Relaxed crystal structures

Bi3TeI (R3m), relaxed in r2SCAN+rVV10:
{"group": "R3m", "cell": {"a": 4.41, "c": 33.357}, "sites": [["Te", "3a", 0, 0, 0], ["Bi", "3a", 0, 0, 0.3837], ["I", "3a", 0, 0, 0.7798], ["Bi", "3a", 0, 0, 0.2025], ["Bi", "3a", 0, 0, 0.5855]]}

Bi3TeI (R3m), relaxed in vdW-DF-cx:
{"group": "R3m", "cell": {"a": 4.42, "c": 32.321}, "sites": [["Te", "3a", 0, 0, 0], ["Bi", "3a", 0, 0, 0.3854], ["I", "3a", 0, 0, 0.7834], ["Bi", "3a", 0, 0, 0.2038], ["Bi", "3a", 0, 0, 0.5885]]}

LuBiTe (P4/nmm), relaxed in r2SCAN+rVV10:
{"group": "P4/nmm", "origin": 2, "cell": {"a": 4.318, "c": 9.12}, "sites": [["Bi", "2a", 0.75, 0.25, 0], ["Lu", "2c", 0.25, 0.25, 0.2852], ["Te", "2c", 0.25, 0.25, 0.6237]]}

YBi2Te (P4/nmm), relaxed in r2SCAN+rVV10:
{"group": "P4/nmm", "origin": 2, "cell": {"a": 4.404, "c": 12.862}, "sites": [["Bi", "4f", 0.75, 0.25, 0.136], ["Y", "2c", 0.25, 0.25, 0.3483], ["Te", "2c", 0.25, 0.25, 0.5928]]}

LiSrBiTe (P4/nmm), relaxed in r2SCAN+rVV10:
{"group": "P4/nmm", "origin": 2, "cell": {"a": 4.506, "c": 11.605}, "sites": [["Bi", "2a", 0.75, 0.25, 0], ["Li", "2b", 0.75, 0.25, 0.5], ["Sr", "2c", 0.25, 0.25, 0.2301], ["Te", "2c", 0.25, 0.25, 0.6434]]}

LiCaBiTe (P4/nmm), relaxed in r2SCAN+rVV10:
{"group": "P4/nmm", "origin": 2, "cell": {"a": 4.419, "c": 11.214}, "sites": [["Bi", "2a", 0.75, 0.25, 0], ["Li", "2b", 0.75, 0.25, 0.5], ["Ca", "2c", 0.25, 0.25, 0.2265], ["Te", "2c", 0.25, 0.25, 0.6524]]}

LiSrBiTe (I4/mmm), relaxed in r2SCAN+rVV10:
{"group": "I4/mmm", "cell": {"a": 4.499, "c": 23.222}, "sites": [["Bi", "4c", 0, 0.5, 0], ["Li", "4d", 0, 0.5, 0.25], ["Sr", "4e", 0, 0, 0.1149], ["Te", "4e", 0, 0, 0.3218]]}

LiSrBiTe (I4/mmm), relaxed in PBE:
{"group": "I4/mmm", "cell": {"a": 4.544, "c": 23.422}, "sites": [["Bi", "4c", 0, 0.5, 0], ["Li", "4d", 0, 0.5, 0.25], ["Sr", "4e", 0, 0, 0.1153], ["Te", "4e", 0, 0, 0.3214]]}
